Relaxed structures from a DFT study of an adlayer of Me-amd on Co(0001)

They can include metastable forms and reference structures, such as a clean host or a free molecule. Learned potentials proposed many of the starting structures, and made any amorphous part.

A slab (C4Co100H9N2, net moment 164.6 μB), relaxed in rev-vdW-DF2 with the first 50 atoms held:
115
Lattice="12.3913 0 0 -6.1956 10.7311 0 0 0 25" pbc="T T F"
Co 0 1.431 6
Co 2.478 1.431 6
Co 4.956 1.431 6
Co 7.435 1.431 6
Co 9.913 1.431 6
Co -1.239 3.577 6
Co 1.239 3.577 6
Co 3.717 3.577 6
Co 6.196 3.577 6
Co 8.674 3.577 6
Co -2.478 5.723 6
Co 0 5.723 6
Co 2.478 5.723 6
Co 4.957 5.723 6
Co 7.435 5.723 6
Co -3.717 7.87 6
Co -1.239 7.87 6
Co 1.239 7.87 6
Co 3.717 7.87 6
Co 6.196 7.87 6
Co -4.957 10.016 6
Co -2.478 10.016 6
Co 0 10.016 6
Co 2.478 10.016 6
Co 4.957 10.016 6
Co 1.239 0.715 8.001
Co 3.717 0.715 8.001
Co 6.196 0.715 8.001
Co 8.674 0.715 8.001
Co 11.152 0.715 8.001
Co 0 2.862 8.001
Co 2.478 2.862 8.001
Co 4.957 2.862 8.001
Co 7.435 2.862 8.001
Co 9.913 2.862 8.001
Co -1.239 5.008 8.001
Co 1.239 5.008 8.001
Co 3.717 5.008 8.001
Co 6.196 5.008 8.001
Co 8.674 5.008 8.001
Co -2.478 7.154 8.001
Co 0 7.154 8.001
Co 2.478 7.154 8.001
Co 4.957 7.154 8.001
Co 7.435 7.154 8.001
Co -3.717 9.3 8.001
Co -1.239 9.3 8.001
Co 1.239 9.3 8.001
Co 3.717 9.3 8.001
Co 6.196 9.3 8.001
Co 0.003 1.432 10.042
Co 4.953 1.439 10.042
Co 7.435 1.423 10.027
Co 9.918 1.429 10.04
Co -1.232 3.579 10.034
Co 8.682 3.582 10.026
Co -2.49 5.729 10.041
Co -0.015 5.729 10.031
Co 2.477 5.724 10.021
Co -3.727 7.866 10.047
Co -1.251 7.871 10.046
Co 1.23 7.869 10.034
Co 3.717 7.869 10.036
Co 6.194 7.871 10.044
Co -4.956 10.02 10.044
Co -2.485 10.015 10.041
Co -0.007 10.011 10.034
Co 2.477 10.01 10.041
Co 4.957 10.015 10.046
Co 2.482 1.444 10.052
Co 1.258 3.57 10.055
Co 3.729 3.571 10.095
Co 6.188 3.591 10.073
Co 4.959 5.713 10.066
Co 7.409 5.715 10.065
Co 7.501 2.829 11.933
Co 1.172 5.044 11.938
Co 1.252 0.735 11.985
Co 3.717 0.696 11.968
Co 6.219 0.674 11.964
Co 8.691 0.702 11.976
Co 11.162 0.716 11.987
Co 0 2.861 11.976
Co 9.935 2.859 11.972
Co -1.263 5.009 11.979
Co 8.671 5.01 11.97
Co 3.644 5.084 12.007
Co 7.417 7.143 11.992
Co -2.495 7.158 11.99
Co -0.02 7.171 11.981
Co 2.465 7.187 11.961
Co 4.952 7.169 11.979
Co -3.728 9.299 11.989
Co -1.247 9.301 11.985
Co 1.238 9.297 11.985
Co 3.721 9.303 11.987
Co 6.201 9.307 11.989
Co 5.049 2.764 12.1
Co 2.484 2.9 12.092
Co 6.144 5.001 12.129
N 3.244 4.003 13.586
N 5.638 3.833 13.729
C 4.395 3.287 13.996
H 7.66 3.918 14.309
H 1.532 5.035 14.277
H 6.889 2.359 14.71
C 6.728 3.448 14.652
C 2.378 4.463 14.693
H 4.987 1.482 15.041
H 3.242 1.79 15.012
C 4.226 2.269 15.1
H 1.966 3.624 15.275
H 2.946 5.134 15.362
H 6.499 3.832 15.661
H 4.298 2.743 16.095

A slab (C4Co100H9N2, net moment 165.2 μB), relaxed in rev-vdW-DF2 with the first 50 atoms held:
115
Lattice="12.3913 0 0 -6.1956 10.7311 0 0 0 25" pbc="T T F"
Co 0 1.431 6
Co 2.478 1.431 6
Co 4.956 1.431 6
Co 7.435 1.431 6
Co 9.913 1.431 6
Co -1.239 3.577 6
Co 1.239 3.577 6
Co 3.717 3.577 6
Co 6.196 3.577 6
Co 8.674 3.577 6
Co -2.478 5.723 6
Co 0 5.723 6
Co 2.478 5.723 6
Co 4.957 5.723 6
Co 7.435 5.723 6
Co -3.717 7.87 6
Co -1.239 7.87 6
Co 1.239 7.87 6
Co 3.717 7.87 6
Co 6.196 7.87 6
Co -4.957 10.016 6
Co -2.478 10.016 6
Co 0 10.016 6
Co 2.478 10.016 6
Co 4.957 10.016 6
Co 1.239 0.715 8.001
Co 3.717 0.715 8.001
Co 6.196 0.715 8.001
Co 8.674 0.715 8.001
Co 11.152 0.715 8.001
Co 0 2.862 8.001
Co 2.478 2.862 8.001
Co 4.957 2.862 8.001
Co 7.435 2.862 8.001
Co 9.913 2.862 8.001
Co -1.239 5.008 8.001
Co 1.239 5.008 8.001
Co 3.717 5.008 8.001
Co 6.196 5.008 8.001
Co 8.674 5.008 8.001
Co -2.478 7.154 8.001
Co 0 7.154 8.001
Co 2.478 7.154 8.001
Co 4.957 7.154 8.001
Co 7.435 7.154 8.001
Co -3.717 9.3 8.001
Co -1.239 9.3 8.001
Co 1.239 9.3 8.001
Co 3.717 9.3 8.001
Co 6.196 9.3 8.001
Co 0.002 1.431 10.034
Co 2.476 1.423 10.026
Co 4.951 1.432 10.033
Co 7.431 1.435 10.042
Co 9.914 1.435 10.042
Co -1.242 3.58 10.043
Co 6.195 3.581 10.043
Co 8.672 3.579 10.045
Co -2.477 5.722 10.046
Co 7.429 5.722 10.046
Co -3.72 7.864 10.048
Co -1.239 7.864 10.043
Co 1.248 7.863 10.044
Co 3.705 7.863 10.045
Co 6.191 7.864 10.044
Co -4.957 10.007 10.042
Co -2.482 10.008 10.042
Co -0.009 10.018 10.033
Co 2.477 10.024 10.026
Co 4.962 10.018 10.034
Co 1.237 3.597 10.053
Co 3.715 3.598 10.055
Co 0.013 5.717 10.061
Co 2.476 5.739 10.114
Co 4.939 5.717 10.063
Co 2.474 2.793 11.935
Co 1.22 9.342 11.945
Co 3.733 9.342 11.946
Co 1.226 0.691 11.971
Co 3.724 0.691 11.97
Co 6.188 0.724 11.981
Co 8.672 0.733 11.977
Co 11.154 0.724 11.983
Co -0.021 2.85 11.969
Co 4.972 2.852 11.966
Co 7.435 2.867 11.988
Co 9.909 2.867 11.989
Co -1.232 5.004 11.989
Co 6.183 5.005 11.991
Co 8.671 5.01 11.99
Co -2.478 7.148 11.989
Co 7.43 7.148 11.99
Co -0.009 7.159 11.974
Co 4.96 7.16 11.976
Co -3.72 9.291 11.989
Co -1.243 9.297 11.984
Co 6.194 9.297 11.985
Co 1.256 4.975 12.098
Co 3.694 4.983 12.103
Co 2.478 7.236 12.076
N 2.478 4.874 13.813
H 2.605 2.733 13.888
N 2.453 7.179 14.022
H 2.52 9.267 14.187
C 2.483 3.607 14.565
C 2.426 5.999 14.604
C 2.423 8.389 14.844
H 1.539 3.438 15.109
H 3.336 3.544 15.261
H 1.469 8.492 15.388
H 3.262 8.42 15.56
C 2.339 5.847 16.097
H 1.501 5.189 16.369
H 3.256 5.383 16.493
H 2.197 6.805 16.601

A slab (C4Co100H9N2, net moment 163.2 μB), relaxed in rev-vdW-DF2 with the first 50 atoms held:
115
Lattice="12.3913 0 0 -6.1956 10.7311 0 0 0 25" pbc="T T F"
Co 0 1.431 6
Co 2.478 1.431 6
Co 4.956 1.431 6
Co 7.435 1.431 6
Co 9.913 1.431 6
Co -1.239 3.577 6
Co 1.239 3.577 6
Co 3.717 3.577 6
Co 6.196 3.577 6
Co 8.674 3.577 6
Co -2.478 5.723 6
Co 0 5.723 6
Co 2.478 5.723 6
Co 4.957 5.723 6
Co 7.435 5.723 6
Co -3.717 7.87 6
Co -1.239 7.87 6
Co 1.239 7.87 6
Co 3.717 7.87 6
Co 6.196 7.87 6
Co -4.957 10.016 6
Co -2.478 10.016 6
Co 0 10.016 6
Co 2.478 10.016 6
Co 4.957 10.016 6
Co 1.239 0.715 8.001
Co 3.717 0.715 8.001
Co 6.196 0.715 8.001
Co 8.674 0.715 8.001
Co 11.152 0.715 8.001
Co 0 2.862 8.001
Co 2.478 2.862 8.001
Co 4.957 2.862 8.001
Co 7.435 2.862 8.001
Co 9.913 2.862 8.001
Co -1.239 5.008 8.001
Co 1.239 5.008 8.001
Co 3.717 5.008 8.001
Co 6.196 5.008 8.001
Co 8.674 5.008 8.001
Co -2.478 7.154 8.001
Co 0 7.154 8.001
Co 2.478 7.154 8.001
Co 4.957 7.154 8.001
Co 7.435 7.154 8.001
Co -3.717 9.3 8.001
Co -1.239 9.3 8.001
Co 1.239 9.3 8.001
Co 3.717 9.3 8.001
Co 6.196 9.3 8.001
Co 0.003 1.432 10.043
Co 2.478 1.431 10.035
Co 4.962 1.431 10.039
Co 9.92 1.433 10.034
Co -1.239 3.58 10.039
Co 1.237 3.582 10.039
Co 3.717 3.587 10.017
Co -2.475 5.724 10.036
Co 0.001 5.727 10.048
Co 2.474 5.729 10.043
Co 4.96 5.713 10.035
Co 7.42 5.714 10.046
Co -3.717 7.866 10.037
Co -1.234 7.872 10.044
Co 1.237 7.872 10.045
Co 3.719 7.866 10.041
Co 6.195 7.867 10.039
Co -4.956 10.013 10.046
Co -2.479 10.009 10.035
Co 0.001 10.03 10.04
Co 2.478 10.012 10.031
Co 4.959 10.013 10.041
Co 7.427 1.445 10.081
Co 6.201 3.565 10.094
Co 8.662 3.565 10.055
Co 8.711 5.023 11.947
Co 1.237 0.713 11.986
Co 3.691 0.696 11.963
Co 8.712 0.705 11.952
Co 11.162 0.708 11.979
Co 4.887 2.835 12.022
Co 0.009 2.861 11.985
Co 2.472 2.86 11.967
Co 9.949 2.855 11.982
Co -1.231 5.011 11.984
Co 1.239 5.008 11.986
Co 3.699 5.015 11.967
Co 4.964 7.142 11.977
Co -2.471 7.166 11.981
Co 0 7.161 11.99
Co 2.482 7.159 11.987
Co 7.439 7.158 11.967
Co -3.717 9.293 11.986
Co -1.234 9.313 11.979
Co 1.242 9.301 11.969
Co 3.725 9.291 11.978
Co 6.195 9.294 11.986
Co 6.158 0.727 12.056
Co 6.176 5.006 12.05
Co 7.547 2.87 12.247
N 6.652 1.711 13.601
N 6.636 4.014 13.602
C 5.769 2.859 13.802
H 7.96 0.3 14.465
H 7.941 5.425 14.471
C 7.26 1.084 14.787
C 7.238 4.643 14.791
H 4.188 1.96 14.956
C 4.829 2.853 14.987
H 4.179 3.738 14.958
H 6.48 0.619 15.412
H 7.812 1.822 15.393
H 7.785 3.906 15.402
H 6.454 5.11 15.409
H 5.381 2.855 15.945

A slab (C4Co100H9N2, net moment 164.7 μB), relaxed in rev-vdW-DF2 with the first 50 atoms held:
115
Lattice="12.3913 0 0 -6.1956 10.7311 0 0 0 25" pbc="T T F"
Co 0 1.431 6
Co 2.478 1.431 6
Co 4.956 1.431 6
Co 7.435 1.431 6
Co 9.913 1.431 6
Co -1.239 3.577 6
Co 1.239 3.577 6
Co 3.717 3.577 6
Co 6.196 3.577 6
Co 8.674 3.577 6
Co -2.478 5.723 6
Co 0 5.723 6
Co 2.478 5.723 6
Co 4.957 5.723 6
Co 7.435 5.723 6
Co -3.717 7.87 6
Co -1.239 7.87 6
Co 1.239 7.87 6
Co 3.717 7.87 6
Co 6.196 7.87 6
Co -4.957 10.016 6
Co -2.478 10.016 6
Co 0 10.016 6
Co 2.478 10.016 6
Co 4.957 10.016 6
Co 1.239 0.715 8.001
Co 3.717 0.715 8.001
Co 6.196 0.715 8.001
Co 8.674 0.715 8.001
Co 11.152 0.715 8.001
Co 0 2.862 8.001
Co 2.478 2.862 8.001
Co 4.957 2.862 8.001
Co 7.435 2.862 8.001
Co 9.913 2.862 8.001
Co -1.239 5.008 8.001
Co 1.239 5.008 8.001
Co 3.717 5.008 8.001
Co 6.196 5.008 8.001
Co 8.674 5.008 8.001
Co -2.478 7.154 8.001
Co 0 7.154 8.001
Co 2.478 7.154 8.001
Co 4.957 7.154 8.001
Co 7.435 7.154 8.001
Co -3.717 9.3 8.001
Co -1.239 9.3 8.001
Co 1.239 9.3 8.001
Co 3.717 9.3 8.001
Co 6.196 9.3 8.001
Co -0.004 1.418 10.028
Co 4.954 1.432 10.04
Co 7.432 1.428 10.043
Co 9.908 1.427 10.043
Co -1.25 3.58 10.027
Co 6.197 3.576 10.033
Co 8.67 3.579 10.042
Co -2.483 5.732 10.037
Co -0.002 5.729 10.02
Co 4.954 5.717 10.031
Co 7.438 5.73 10.034
Co -3.713 7.878 10.045
Co -1.239 7.876 10.043
Co 6.204 7.877 10.027
Co -4.949 10.023 10.042
Co -2.479 10.025 10.048
Co 0.001 10.012 10.044
Co 2.472 10.012 10.043
Co 4.953 10.007 10.033
Co 2.479 1.455 10.059
Co 1.243 3.576 10.051
Co 3.709 3.592 10.082
Co 2.474 5.721 10.105
Co 1.25 7.857 10.061
Co 3.693 7.855 10.059
Co -0.065 2.812 11.939
Co 5.014 7.191 11.928
Co 1.236 0.719 11.979
Co 3.709 0.74 11.988
Co 6.194 0.706 11.985
Co 8.664 0.707 11.988
Co 11.136 0.695 11.979
Co 4.977 2.849 11.972
Co 7.434 2.855 11.983
Co 9.892 2.853 11.982
Co -1.276 5.007 11.961
Co 1.14 4.967 12.006
Co 6.236 4.998 11.96
Co 8.673 5.008 11.986
Co -0.012 7.145 11.977
Co -2.477 7.159 11.986
Co 7.454 7.161 11.977
Co -3.712 9.315 11.99
Co -1.237 9.306 11.989
Co 1.243 9.28 11.988
Co 3.712 9.301 11.968
Co 6.205 9.318 11.975
Co 2.456 2.904 12.097
Co 3.817 5.041 12.088
Co 2.466 7.109 12.138
N 1.856 4.106 13.611
N 3.218 6.07 13.75
C 3.038 4.738 14.045
H 0.1 3.124 14.258
H 4.218 7.842 14.29
C 1.027 3.534 14.692
H 5.137 6.372 14.714
C 4.127 6.809 14.653
H 3.731 2.986 15.071
C 3.829 4.076 15.146
H 4.896 4.322 15.078
H 1.538 2.717 15.226
H 0.744 4.326 15.409
H 3.684 6.838 15.664
H 3.469 4.394 16.141

A slab (C4Co100H9N2, net moment 165.4 μB), relaxed in rev-vdW-DF2 with the first 50 atoms held:
115
Lattice="12.3913 0 0 -6.1956 10.7311 0 0 0 25" pbc="T T F"
Co 0 1.431 6
Co 2.478 1.431 6
Co 4.956 1.431 6
Co 7.435 1.431 6
Co 9.913 1.431 6
Co -1.239 3.577 6
Co 1.239 3.577 6
Co 3.717 3.577 6
Co 6.196 3.577 6
Co 8.674 3.577 6
Co -2.478 5.723 6
Co 0 5.723 6
Co 2.478 5.723 6
Co 4.957 5.723 6
Co 7.435 5.723 6
Co -3.717 7.87 6
Co -1.239 7.87 6
Co 1.239 7.87 6
Co 3.717 7.87 6
Co 6.196 7.87 6
Co -4.957 10.016 6
Co -2.478 10.016 6
Co 0 10.016 6
Co 2.478 10.016 6
Co 4.957 10.016 6
Co 1.239 0.715 8.001
Co 3.717 0.715 8.001
Co 6.196 0.715 8.001
Co 8.674 0.715 8.001
Co 11.152 0.715 8.001
Co 0 2.862 8.001
Co 2.478 2.862 8.001
Co 4.957 2.862 8.001
Co 7.435 2.862 8.001
Co 9.913 2.862 8.001
Co -1.239 5.008 8.001
Co 1.239 5.008 8.001
Co 3.717 5.008 8.001
Co 6.196 5.008 8.001
Co 8.674 5.008 8.001
Co -2.478 7.154 8.001
Co 0 7.154 8.001
Co 2.478 7.154 8.001
Co 4.957 7.154 8.001
Co 7.435 7.154 8.001
Co -3.717 9.3 8.001
Co -1.239 9.3 8.001
Co 1.239 9.3 8.001
Co 3.717 9.3 8.001
Co 6.196 9.3 8.001
Co -0.007 1.435 10.049
Co 2.467 1.436 10.042
Co 4.953 1.429 10.033
Co 7.435 1.431 10.043
Co 9.908 1.43 10.047
Co -1.241 3.582 10.046
Co 1.233 3.584 10.044
Co 3.713 3.571 10.034
Co 6.196 3.574 10.042
Co 8.673 3.577 10.046
Co -2.479 5.723 10.044
Co 2.475 5.737 10.045
Co 4.961 5.721 10.027
Co 7.437 5.725 10.042
Co -3.718 7.874 10.033
Co 3.704 7.866 10.046
Co 6.198 7.876 10.034
Co -4.966 10.023 10.042
Co -2.489 10.022 10.026
Co 4.948 10.018 10.044
Co -0.002 5.741 10.061
Co -1.225 7.861 10.053
Co 1.25 7.863 10.115
Co 0.015 10.006 10.055
Co 2.462 10.008 10.063
Co 3.74 4.974 11.946
Co 4.997 7.151 11.947
Co -1.303 9.337 11.935
Co 1.227 0.723 11.989
Co 3.698 0.739 11.97
Co 6.192 0.738 11.967
Co 8.662 0.711 11.991
Co 11.142 0.719 11.991
Co -0.008 2.869 11.991
Co 2.471 2.865 11.985
Co 4.958 2.856 11.982
Co 7.437 2.863 11.989
Co 9.91 2.863 11.991
Co -1.242 5.02 11.991
Co 1.236 5.002 11.974
Co 6.206 5.002 11.977
Co 8.674 5.005 11.989
Co -2.502 7.146 11.969
Co 7.44 7.156 11.983
Co -3.748 9.306 11.971
Co 3.722 9.307 11.977
Co 6.189 9.305 11.985
Co 2.548 7.116 12.075
Co -0.023 7.188 12.098
Co 1.204 9.297 12.106
N 0.496 8.292 13.812
H -1.267 9.511 13.89
N 2.486 7.13 14.023
H 4.364 6.216 14.2
C 1.441 7.678 14.603
C -0.601 8.927 14.564
C 3.526 6.514 14.849
H -1.246 8.19 15.069
H -0.228 9.665 15.293
H 3.162 5.601 15.351
H 3.922 7.215 15.602
C 1.25 7.65 16.095
H 0.236 7.313 16.348
H 1.374 8.658 16.521
H 1.963 6.983 16.585

A slab (C8Co100H18N4, net moment 163.6 μB), relaxed in rev-vdW-DF2 with the first 50 atoms held:
130
Lattice="12.3913 0 0 -6.1956 10.7311 0 0 0 25" pbc="T T F"
Co 0 1.431 6
Co 2.478 1.431 6
Co 4.956 1.431 6
Co 7.435 1.431 6
Co 9.913 1.431 6
Co -1.239 3.577 6
Co 1.239 3.577 6
Co 3.717 3.577 6
Co 6.196 3.577 6
Co 8.674 3.577 6
Co -2.478 5.723 6
Co 0 5.723 6
Co 2.478 5.723 6
Co 4.957 5.723 6
Co 7.435 5.723 6
Co -3.717 7.87 6
Co -1.239 7.87 6
Co 1.239 7.87 6
Co 3.717 7.87 6
Co 6.196 7.87 6
Co -4.957 10.016 6
Co -2.478 10.016 6
Co 0 10.016 6
Co 2.478 10.016 6
Co 4.957 10.016 6
Co 1.239 0.715 8.001
Co 3.717 0.715 8.001
Co 6.196 0.715 8.001
Co 8.674 0.715 8.001
Co 11.152 0.715 8.001
Co 0 2.862 8.001
Co 2.478 2.862 8.001
Co 4.957 2.862 8.001
Co 7.435 2.862 8.001
Co 9.913 2.862 8.001
Co -1.239 5.008 8.001
Co 1.239 5.008 8.001
Co 3.717 5.008 8.001
Co 6.196 5.008 8.001
Co 8.674 5.008 8.001
Co -2.478 7.154 8.001
Co 0 7.154 8.001
Co 2.478 7.154 8.001
Co 4.957 7.154 8.001
Co 7.435 7.154 8.001
Co -3.717 9.3 8.001
Co -1.239 9.3 8.001
Co 1.239 9.3 8.001
Co 3.717 9.3 8.001
Co 6.196 9.3 8.001
Co -0.024 1.411 10.043
Co 2.473 1.433 10.034
Co 4.944 1.435 10.029
Co 7.435 1.432 10.018
Co 1.239 3.577 10.027
Co 3.712 3.582 10.039
Co 6.188 3.576 10.023
Co -0.007 5.726 10.039
Co 2.475 5.731 10.027
Co 4.946 5.725 10.02
Co 7.434 5.717 10.015
Co -3.696 7.854 10.044
Co -1.245 7.861 10.047
Co 1.241 7.889 10.047
Co 3.709 7.885 10.039
Co 6.186 7.87 10.01
Co -4.944 10.013 10.013
Co -2.469 10.015 10.03
Co 9.913 1.45 10.085
Co -1.255 3.579 10.072
Co 8.687 3.579 10.057
Co -2.464 5.716 10.092
Co 0.018 10.006 10.052
Co 2.491 10.019 10.096
Co 4.939 10.036 10.062
Co 6.128 0.742 11.936
Co 0.042 2.804 11.934
Co 7.389 7.179 11.921
Co 6.254 9.288 11.919
Co 1.258 0.699 11.956
Co 3.701 0.706 11.98
Co 8.602 0.814 12.012
Co 2.484 2.857 11.978
Co 4.939 2.873 11.979
Co 7.408 2.893 11.95
Co 1.279 5.004 11.962
Co 3.716 5.011 11.981
Co 6.16 5 11.957
Co 8.579 5.037 12.008
Co 2.478 7.137 11.963
Co 4.96 7.121 11.954
Co 0.033 7.182 11.961
Co -3.693 9.296 11.959
Co -1.245 9.28 11.973
Co 11.11 0.694 12.091
Co 9.892 2.927 12.118
Co -1.102 4.985 12.104
Co -2.499 7.137 12.089
Co 3.804 9.21 12.103
Co 1.244 9.35 12.094
N -3.078 5.937 13.585
N 2.01 10.451 13.588
N -1.737 3.947 13.735
N 4.408 10.287 13.727
C -1.875 5.304 13.983
C 3.163 9.727 13.981
H 6.509 0.761 14.299
H -0.831 2.154 14.343
H 7.554 6.867 14.284
H -5.962 10.36 14.315
C 7.352 0.179 14.703
C -0.86 3.205 14.662
H 0.174 3.587 14.69
C 8.484 6.444 14.696
H 5.648 8.807 14.712
C 5.49 9.898 14.654
H -0.012 5.689 15.022
H -1.144 7.056 14.977
H 3.759 7.916 15.013
H 2.014 8.222 14.986
C -1.072 5.965 15.081
C 2.998 8.702 15.081
H -3.396 7.236 15.268
H 0.741 10.068 15.281
H 7.931 0.837 15.377
H 8.211 5.614 15.374
H -1.287 3.249 15.68
H 5.258 10.277 15.665
H -1.447 5.679 16.081
H 3.069 9.168 16.08

A slab (C8Co100H18N4, net moment 165 μB), relaxed in rev-vdW-DF2 with the first 50 atoms held:
130
Lattice="12.3913 0 0 -6.1956 10.7311 0 0 0 25" pbc="T T F"
Co 0 1.431 6
Co 2.478 1.431 6
Co 4.956 1.431 6
Co 7.435 1.431 6
Co 9.913 1.431 6
Co -1.239 3.577 6
Co 1.239 3.577 6
Co 3.717 3.577 6
Co 6.196 3.577 6
Co 8.674 3.577 6
Co -2.478 5.723 6
Co 0 5.723 6
Co 2.478 5.723 6
Co 4.957 5.723 6
Co 7.435 5.723 6
Co -3.717 7.87 6
Co -1.239 7.87 6
Co 1.239 7.87 6
Co 3.717 7.87 6
Co 6.196 7.87 6
Co -4.957 10.016 6
Co -2.478 10.016 6
Co 0 10.016 6
Co 2.478 10.016 6
Co 4.957 10.016 6
Co 1.239 0.715 8.001
Co 3.717 0.715 8.001
Co 6.196 0.715 8.001
Co 8.674 0.715 8.001
Co 11.152 0.715 8.001
Co 0 2.862 8.001
Co 2.478 2.862 8.001
Co 4.957 2.862 8.001
Co 7.435 2.862 8.001
Co 9.913 2.862 8.001
Co -1.239 5.008 8.001
Co 1.239 5.008 8.001
Co 3.717 5.008 8.001
Co 6.196 5.008 8.001
Co 8.674 5.008 8.001
Co -2.478 7.154 8.001
Co 0 7.154 8.001
Co 2.478 7.154 8.001
Co 4.957 7.154 8.001
Co 7.435 7.154 8.001
Co -3.717 9.3 8.001
Co -1.239 9.3 8.001
Co 1.239 9.3 8.001
Co 3.717 9.3 8.001
Co 6.196 9.3 8.001
Co 0.003 1.426 10.028
Co 2.478 1.423 10.019
Co 4.949 1.425 10.019
Co 7.429 1.436 10.025
Co 9.914 1.437 10.035
Co -1.239 3.581 10.031
Co 1.237 3.596 10.034
Co 3.715 3.602 10.041
Co 8.675 3.582 10.042
Co -2.479 5.724 10.044
Co -3.719 7.861 10.04
Co 6.179 7.859 10.044
Co -4.951 10.009 10.032
Co -2.482 10.001 10.034
Co -0.012 10.012 10.022
Co 2.476 10.021 10.014
Co 4.958 10.016 10.018
Co 6.194 3.598 10.052
Co 0.02 5.729 10.087
Co 2.482 5.724 10.106
Co 4.955 5.739 10.114
Co 7.42 5.716 10.06
Co 3.71 7.847 10.06
Co -1.226 7.852 10.058
Co 1.24 7.854 10.066
Co -0.025 2.831 11.947
Co 2.476 2.811 11.925
Co 4.954 2.794 11.928
Co 6.211 9.333 11.945
Co 1.235 9.369 11.927
Co 3.71 9.355 11.927
Co 1.24 0.706 11.973
Co 3.706 0.683 11.967
Co 6.194 0.717 11.954
Co 8.677 0.748 11.967
Co 11.148 0.724 11.973
Co 7.451 2.855 11.967
Co 9.912 2.868 11.985
Co -1.256 5.004 11.977
Co 8.663 5.007 11.991
Co -2.475 7.148 11.99
Co 7.439 7.158 11.972
Co -3.719 9.288 11.985
Co -1.256 9.306 11.969
Co 1.252 4.923 12.077
Co 3.763 4.976 12.085
Co 6.182 4.979 12.099
Co 0.011 7.169 12.093
Co 2.43 7.179 12.079
Co 4.94 7.237 12.078
N 4.985 4.875 13.829
N 1.227 7.271 13.826
H 4.767 2.752 13.919
H 1.512 9.382 13.92
N 1.277 4.97 14.037
N 4.93 7.179 14.033
H 4.604 9.237 14.242
H 1.707 2.936 14.286
C 5.015 3.61 14.58
C 5.048 6.002 14.61
C 1.129 6.146 14.607
C 1.19 8.54 14.571
C 1.235 3.758 14.849
C 4.956 8.389 14.85
H 0.181 8.789 14.941
H 6.007 3.397 15.012
H 0.195 3.444 15.058
H 5.982 8.637 15.179
H 4.25 3.584 15.376
H 1.904 8.546 15.413
H 4.301 8.314 15.734
H 1.779 3.869 15.802
C 5.273 5.863 16.094
C 0.821 6.285 16.076
H 0.069 7.069 16.236
H 6.057 5.122 16.295
H 0.431 5.353 16.495
H 5.577 6.81 16.549
H 4.36 5.513 16.605
H 1.717 6.573 16.651

A slab (C8Co100H18N4, net moment 164 μB), relaxed in rev-vdW-DF2 with the first 50 atoms held:
130
Lattice="12.3913 0 0 -6.1956 10.7311 0 0 0 25" pbc="T T F"
Co 0 1.431 6
Co 2.478 1.431 6
Co 4.956 1.431 6
Co 7.435 1.431 6
Co 9.913 1.431 6
Co -1.239 3.577 6
Co 1.239 3.577 6
Co 3.717 3.577 6
Co 6.196 3.577 6
Co 8.674 3.577 6
Co -2.478 5.723 6
Co 0 5.723 6
Co 2.478 5.723 6
Co 4.957 5.723 6
Co 7.435 5.723 6
Co -3.717 7.87 6
Co -1.239 7.87 6
Co 1.239 7.87 6
Co 3.717 7.87 6
Co 6.196 7.87 6
Co -4.957 10.016 6
Co -2.478 10.016 6
Co 0 10.016 6
Co 2.478 10.016 6
Co 4.957 10.016 6
Co 1.239 0.715 8.001
Co 3.717 0.715 8.001
Co 6.196 0.715 8.001
Co 8.674 0.715 8.001
Co 11.152 0.715 8.001
Co 0 2.862 8.001
Co 2.478 2.862 8.001
Co 4.957 2.862 8.001
Co 7.435 2.862 8.001
Co 9.913 2.862 8.001
Co -1.239 5.008 8.001
Co 1.239 5.008 8.001
Co 3.717 5.008 8.001
Co 6.196 5.008 8.001
Co 8.674 5.008 8.001
Co -2.478 7.154 8.001
Co 0 7.154 8.001
Co 2.478 7.154 8.001
Co 4.957 7.154 8.001
Co 7.435 7.154 8.001
Co -3.717 9.3 8.001
Co -1.239 9.3 8.001
Co 1.239 9.3 8.001
Co 3.717 9.3 8.001
Co 6.196 9.3 8.001
Co -0.005 1.422 10.028
Co 2.476 1.426 10.03
Co 4.954 1.426 10.029
Co 7.437 1.424 10.019
Co 9.912 1.443 10.022
Co -1.235 3.604 10.049
Co 1.237 3.58 10.019
Co 3.715 3.575 10.021
Co 6.189 3.582 10.026
Co -3.717 7.864 10.016
Co -1.231 7.859 10.038
Co -4.953 10.014 10.026
Co -2.479 10.013 10.024
Co -0.005 10.013 10.024
Co 2.487 10.012 10.02
Co 4.946 10.013 10.021
Co 8.674 3.608 10.052
Co -2.484 5.712 10.067
Co -0.005 5.739 10.094
Co 2.469 5.734 10.059
Co 4.974 5.72 10.079
Co 7.436 5.727 10.103
Co 3.715 7.835 10.078
Co 1.253 7.854 10.073
Co 6.183 7.861 10.052
Co -0.006 2.796 11.936
Co 7.437 2.8 11.922
Co 1.25 9.369 11.933
Co 6.179 9.37 11.938
Co 1.246 0.714 11.977
Co 3.712 0.719 11.984
Co 6.185 0.719 11.967
Co 8.692 0.72 11.96
Co 11.127 0.718 11.972
Co 2.491 2.838 11.957
Co 4.928 2.833 11.96
Co 9.915 2.87 11.953
Co 1.257 4.917 12.005
Co 3.704 4.989 11.955
Co -2.496 7.176 11.95
Co 7.44 7.258 12.009
Co -3.705 9.329 11.958
Co -1.261 9.341 11.96
Co 3.719 9.295 11.957
Co 6.186 4.905 12.096
Co -1.214 4.993 12.093
Co 8.661 5.042 12.128
Co 2.459 7.114 12.129
Co 4.984 7.14 12.099
Co -0.035 7.283 12.104
N 0.127 5.102 13.589
N 6.327 7.053 13.607
N 7.411 4.916 13.749
N 1.186 7.258 13.734
C 6.306 5.702 14.018
C 0.075 6.462 13.981
H 0.189 3.112 14.297
H 2.265 8.964 14.329
H 6.331 9.052 14.29
H 8.541 3.253 14.362
H 6.795 3.044 14.655
C 7.622 3.774 14.665
C 0.117 4.134 14.703
C 6.249 8.035 14.707
C 1.388 8.39 14.662
H 0.527 9.078 14.711
H 5.064 4.252 15.042
H 4.414 5.903 15.005
H -1.813 6.222 14.966
H -1.2 7.886 15.007
C 5.335 5.313 15.109
C -0.905 6.831 15.072
H -0.808 4.197 15.3
H 5.296 7.97 15.258
H 0.99 4.303 15.361
H 7.089 7.885 15.41
H 7.754 4.152 15.694
H 1.591 7.998 15.674
H 5.761 5.497 16.113
H -0.475 6.654 16.076
